Relaxed structures: F-43m CdS(100) on Fm-3m SrO(100)

4 cells of CdS(100) on 5 of SrO(100), with [01-1] along [01-3]; the film is strained by −1.8% and −1.8% in the plane and +2.8% along its normal. The learned potential PET-MAD placed the film on the substrate, for up to three pairs of terminations. DFT then relaxed up to 6 Å on each side of the interface, with the rest of the substrate held and the rest of the film rigid, and the same atoms of each slab alone.

The interface (32 Cd, 35 O, 32 S and 35 Sr atoms), relaxed in r2SCAN+rVV10:
134
Lattice="3.6408 7.2816 0 -7.2816 3.6408 0 0 0 53.76" pbc="T T F"
Sr 0 0 7.003
Sr -3.641 3.641 7.003
Sr 0 3.641 7.003
Sr -3.641 7.282 7.003
Sr 0 7.282 7.003
O -1.821 1.816 7.074
O -5.462 5.457 7.074
O -1.822 5.457 7.074
O 1.819 5.457 7.074
O -1.822 9.098 7.074
O -0.001 0.001 9.555
Sr -1.82 1.822 9.553
O -3.642 3.642 9.555
O -0.001 3.642 9.555
Sr -5.461 5.463 9.553
Sr -1.82 5.463 9.553
Sr 1.821 5.463 9.553
O -3.642 7.283 9.555
O -0.001 7.283 9.555
Sr -1.82 9.104 9.553
Sr 0 0 12.135
O -1.82 1.82 12.135
Sr -3.641 3.641 12.135
Sr 0 3.641 12.135
O -5.461 5.461 12.135
O -1.82 5.461 12.135
O 1.82 5.461 12.135
Sr -3.641 7.282 12.135
Sr 0 7.282 12.135
O -1.82 9.102 12.135
O 0 0 14.709
Sr -1.82 1.82 14.709
O -3.641 3.641 14.709
O 0 3.641 14.709
Sr -5.461 5.461 14.709
Sr -1.82 5.461 14.709
Sr 1.82 5.461 14.709
O -3.641 7.282 14.709
O 0 7.282 14.709
Sr -1.82 9.102 14.709
Sr 0 0 17.284
O -1.82 1.82 17.284
Sr -3.641 3.641 17.284
Sr 0 3.641 17.284
O -5.461 5.461 17.284
O -1.82 5.461 17.284
O 1.82 5.461 17.284
Sr -3.641 7.282 17.284
Sr 0 7.282 17.284
O -1.82 9.102 17.284
Sr -1.826 5.459 19.814
Sr 1.822 5.463 19.844
Sr -1.81 9.108 19.814
O -0.005 0.037 19.883
Sr -1.815 1.819 19.889
O -3.64 3.643 19.899
O 0.007 3.605 19.878
Sr -5.467 5.463 19.887
O -3.663 7.26 19.869
O 0.025 7.304 19.871
O -1.798 5.478 22.19
O -1.838 9.089 22.187
O 1.822 5.456 22.269
Sr -0.088 7.245 22.436
Sr -3.541 7.323 22.42
O -1.809 1.853 22.541
Sr -3.643 3.644 22.48
Sr -0.003 3.776 22.453
O -5.474 5.435 22.55
Sr -3.64 10.786 22.468
Cd -1.939 1.66 24.726
Cd -5.33 5.69 24.725
S -2.941 5.502 25.326
S -0.715 9.108 25.311
S 0.286 3.667 25.548
S 3.178 7.12 25.539
Cd -1.86 7.331 26.82
Cd -3.636 3.65 26.916
Cd 1.728 5.432 26.869
Cd -0.042 1.722 27.253
S -0.076 6.37 28.408
S -3.703 8.171 28.404
S -1.917 2.726 28.525
S -5.4 4.485 28.526
Cd -0.958 4.53 29.965
Cd -4.599 6.35 29.965
Cd 0.862 8.171 29.965
Cd -2.779 9.991 29.965
S 0.862 3.62 31.472
S -2.779 5.44 31.472
S 2.683 7.261 31.472
S -0.958 9.081 31.472
Cd -0.048 1.799 32.979
Cd -3.689 3.62 32.979
Cd 1.772 5.44 32.979
Cd -1.868 7.261 32.979
S -1.868 2.709 34.486
S -5.509 4.53 34.486
S -0.048 6.35 34.486
S -3.689 8.171 34.486
Cd -0.958 4.53 35.992
Cd -4.599 6.35 35.992
Cd 0.862 8.171 35.992
Cd -2.779 9.991 35.992
S 0.862 3.62 37.499
S -2.779 5.44 37.499
S 2.683 7.261 37.499
S -0.958 9.081 37.499
Cd -0.048 1.799 39.006
Cd -3.689 3.62 39.006
Cd 1.772 5.44 39.006
Cd -1.868 7.261 39.006
S -1.868 2.709 40.512
S -5.509 4.53 40.512
S -0.048 6.35 40.512
S -3.689 8.171 40.512
Cd -0.958 4.53 42.019
Cd -4.599 6.35 42.019
Cd 0.862 8.171 42.019
Cd -2.779 9.991 42.019
S 0.853 3.628 43.51
S -2.766 5.437 43.51
S 2.695 7.258 43.51
S -0.968 9.089 43.51
Cd -0.05 1.804 45.031
Cd -3.686 3.622 45.033
Cd 1.775 5.443 45.033
Cd -1.871 7.265 45.031
S -1.992 2.466 46.565
S -5.378 4.796 46.558
S 0.083 6.616 46.558
S -3.812 7.927 46.565
Cd -0.95 4.54 46.794
Cd -2.771 10.001 46.794

The strained slab of F-43m CdS(100) alone (32 Cd and 32 S atoms), relaxed in r2SCAN+rVV10:
64
Lattice="3.6408 7.2816 0 -7.2816 3.6408 0 0 0 35.84" pbc="T T F"
Cd -4.604 6.344 7.118
Cd 0.857 8.163 7.118
S -2.531 5.3 7.347
S 2.94 7.139 7.345
S 0.612 3.754 7.354
S -1.218 9.196 7.354
Cd -0.055 1.805 8.881
Cd -3.702 3.612 8.883
Cd 1.783 5.443 8.883
Cd -1.869 7.24 8.883
S -1.88 2.701 10.402
S -5.51 4.545 10.403
S -0.036 6.359 10.404
S -3.69 8.156 10.402
Cd -0.958 4.529 11.893
Cd -4.598 6.35 11.893
Cd 0.863 8.17 11.893
Cd -2.778 9.99 11.893
S 0.863 3.619 13.4
S -2.778 5.439 13.4
S 2.683 7.26 13.4
S -0.958 9.08 13.4
Cd -0.047 1.798 14.907
Cd -3.688 3.619 14.907
Cd 1.773 5.439 14.907
Cd -1.868 7.26 14.907
S -1.868 2.709 16.413
S -5.508 4.529 16.413
S -0.047 6.349 16.413
S -3.688 8.17 16.413
Cd -0.958 4.529 17.92
Cd -4.598 6.35 17.92
Cd 0.863 8.17 17.92
Cd -2.778 9.99 17.92
S 0.863 3.619 19.427
S -2.778 5.439 19.427
S 2.683 7.26 19.427
S -0.958 9.08 19.427
Cd -0.047 1.798 20.933
Cd -3.688 3.619 20.933
Cd 1.773 5.439 20.933
Cd -1.868 7.26 20.933
S -1.868 2.709 22.44
S -5.508 4.529 22.44
S -0.047 6.349 22.44
S -3.688 8.17 22.44
Cd -0.958 4.529 23.947
Cd -4.598 6.35 23.947
Cd 0.863 8.17 23.947
Cd -2.778 9.99 23.947
S 0.853 3.627 25.438
S -2.766 5.436 25.438
S 2.696 7.257 25.438
S -0.967 9.089 25.438
Cd -0.05 1.803 26.959
Cd -3.686 3.622 26.961
Cd 1.776 5.442 26.961
Cd -1.87 7.264 26.959
S -1.991 2.465 28.493
S -5.378 4.795 28.486
S 0.083 6.615 28.486
S -3.812 7.926 28.493
Cd -0.95 4.539 28.722
Cd -2.77 10 28.722

The interface (32 Cd, 35 O, 32 S and 35 Sr atoms), relaxed in r2SCAN+rVV10:
134
Lattice="3.6408 7.2816 0 -7.2816 3.6408 0 0 0 56" pbc="T T F"
Sr 0 0 6.683
Sr -3.641 3.641 6.683
Sr 0 3.641 6.683
Sr -3.641 7.282 6.683
Sr 0 7.282 6.683
O -1.821 1.816 6.753
O -5.462 5.457 6.753
O -1.822 5.457 6.753
O 1.819 5.457 6.753
O -1.822 9.098 6.753
O -0.001 0.001 9.234
Sr -1.82 1.822 9.233
O -3.642 3.642 9.234
O -0.001 3.642 9.234
Sr -5.461 5.463 9.233
Sr -1.82 5.463 9.233
Sr 1.821 5.463 9.233
O -3.642 7.283 9.234
O -0.001 7.283 9.234
Sr -1.82 9.104 9.233
Sr 0 0 11.814
O -1.82 1.82 11.814
Sr -3.641 3.641 11.814
Sr 0 3.641 11.814
O -5.461 5.461 11.814
O -1.82 5.461 11.814
O 1.82 5.461 11.814
Sr -3.641 7.282 11.814
Sr 0 7.282 11.814
O -1.82 9.102 11.814
O 0 0 14.389
Sr -1.82 1.82 14.389
O -3.641 3.641 14.389
O 0 3.641 14.389
Sr -5.461 5.461 14.389
Sr -1.82 5.461 14.389
Sr 1.82 5.461 14.389
O -3.641 7.282 14.389
O 0 7.282 14.389
Sr -1.82 9.102 14.389
Sr 0 0 16.963
O -1.82 1.82 16.963
Sr -3.641 3.641 16.963
Sr 0 3.641 16.963
O -5.461 5.461 16.963
O -1.82 5.461 16.963
O 1.82 5.461 16.963
Sr -3.641 7.282 16.963
Sr 0 7.282 16.963
O -1.82 9.102 16.963
Sr -5.466 5.454 19.53
Sr -1.823 5.452 19.53
Sr 1.819 5.466 19.527
O -3.644 7.279 19.548
Sr -1.818 9.1 19.535
O 0.001 0.003 19.561
Sr -1.824 1.814 19.554
O -3.644 3.629 19.559
O -0.005 3.636 19.56
O -0.001 7.278 19.564
O -1.855 5.446 21.991
O -5.464 5.482 21.999
O 1.839 5.47 21.983
O -1.826 9.063 22.008
O -1.823 1.813 22.065
Sr -7.278 3.639 22.12
Sr -3.645 3.633 22.116
Sr 0.002 3.642 22.098
Sr -3.648 7.275 22.055
Sr -0.015 7.254 22.119
S -5.44 3.615 24.807
S 0.269 5.301 24.86
Cd -1.092 4.277 26.546
Cd -5.179 5.252 26.538
Cd 1.135 6.65 26.64
Cd -2.112 9.295 26.56
S -3.038 4.645 28.02
S -0.608 7.975 28.037
S 0.623 2.878 28.057
S 3.101 6.203 28.078
Cd -3.593 2.665 29.538
Cd 1.881 4.506 29.545
Cd -1.818 6.295 29.544
Cd 0.042 0.907 29.553
S -1.784 1.776 31.048
S -5.424 3.596 31.048
S 0.037 5.417 31.048
S -3.604 7.237 31.048
Cd -0.873 3.596 32.555
Cd -4.514 5.417 32.555
Cd 0.947 7.237 32.555
Cd -2.694 9.057 32.555
S 0.947 2.686 34.062
S -2.694 4.506 34.062
S 2.767 6.327 34.062
S -0.873 8.147 34.062
Cd 0.037 0.866 35.568
Cd -3.604 2.686 35.568
Cd 1.857 4.506 35.568
Cd -1.784 6.327 35.568
S -1.784 1.776 37.075
S -5.424 3.596 37.075
S 0.037 5.417 37.075
S -3.604 7.237 37.075
Cd -0.873 3.596 38.582
Cd -4.514 5.417 38.582
Cd 0.947 7.237 38.582
Cd -2.694 9.057 38.582
S 0.947 2.686 40.088
S -2.694 4.506 40.088
S 2.767 6.327 40.088
S -0.873 8.147 40.088
Cd 0.037 0.866 41.595
Cd -3.604 2.686 41.595
Cd 1.857 4.506 41.595
Cd -1.784 6.327 41.595
S -1.784 1.776 43.102
S -5.424 3.596 43.102
S 0.037 5.417 43.102
S -3.604 7.237 43.102
Cd -0.867 3.608 44.597
Cd -4.522 5.396 44.61
Cd 0.939 7.217 44.61
Cd -2.687 9.069 44.597
S 0.956 2.718 46.113
S -2.669 4.536 46.114
S 2.792 6.356 46.114
S -0.865 8.179 46.113
Cd -0.334 1.125 47.574
Cd -3.18 2.547 47.566
Cd -2.154 6.586 47.574
Cd -5.001 8.008 47.566
S -1.877 1.604 49.321
S -3.697 7.065 49.321

The strained slab of F-43m CdS(100) alone (32 Cd and 32 S atoms), relaxed in r2SCAN+rVV10:
64
Lattice="3.6408 7.2816 0 -7.2816 3.6408 0 0 0 38.4" pbc="T T F"
S -5.664 3.758 6.978
S -0.049 5.403 6.954
Cd -0.393 3.812 8.685
Cd -4.448 4.86 8.696
Cd 0.533 6.884 8.724
Cd -2.703 9.57 8.723
S 1.145 2.563 10.185
S -2.493 4.38 10.155
S 2.578 6.385 10.186
S -1.053 8.222 10.152
Cd 0 0.865 11.672
Cd -3.607 2.664 11.671
Cd 1.847 4.477 11.681
Cd -1.827 6.315 11.662
S -1.801 1.763 13.173
S -5.442 3.583 13.173
S 0.019 5.404 13.173
S -3.622 7.224 13.173
Cd -0.891 3.583 14.68
Cd -4.532 5.404 14.68
Cd 0.929 7.224 14.68
Cd -2.712 9.045 14.68
S 0.929 2.673 16.186
S -2.712 4.494 16.186
S 2.75 6.314 16.186
S -0.891 8.134 16.186
Cd 0.019 0.853 17.693
Cd -3.622 2.673 17.693
Cd 1.839 4.494 17.693
Cd -1.801 6.314 17.693
S -1.801 1.763 19.2
S -5.442 3.583 19.2
S 0.019 5.404 19.2
S -3.622 7.224 19.2
Cd -0.891 3.583 20.706
Cd -4.532 5.404 20.706
Cd 0.929 7.224 20.706
Cd -2.712 9.045 20.706
S 0.929 2.673 22.213
S -2.712 4.494 22.213
S 2.75 6.314 22.213
S -0.891 8.134 22.213
Cd 0.019 0.853 23.72
Cd -3.622 2.673 23.72
Cd 1.839 4.494 23.72
Cd -1.801 6.314 23.72
S -1.801 1.763 25.226
S -5.442 3.583 25.226
S 0.019 5.404 25.226
S -3.622 7.224 25.226
Cd -0.884 3.595 26.721
Cd -4.54 5.384 26.734
Cd 0.921 7.204 26.734
Cd -2.705 9.057 26.721
S 0.938 2.705 28.237
S -2.687 4.523 28.238
S 2.774 6.344 28.238
S -0.882 8.166 28.237
Cd -0.351 1.112 29.698
Cd -3.198 2.534 29.69
Cd -2.172 6.573 29.698
Cd -5.019 7.995 29.69
S -1.895 1.591 31.446
S -3.715 7.053 31.446
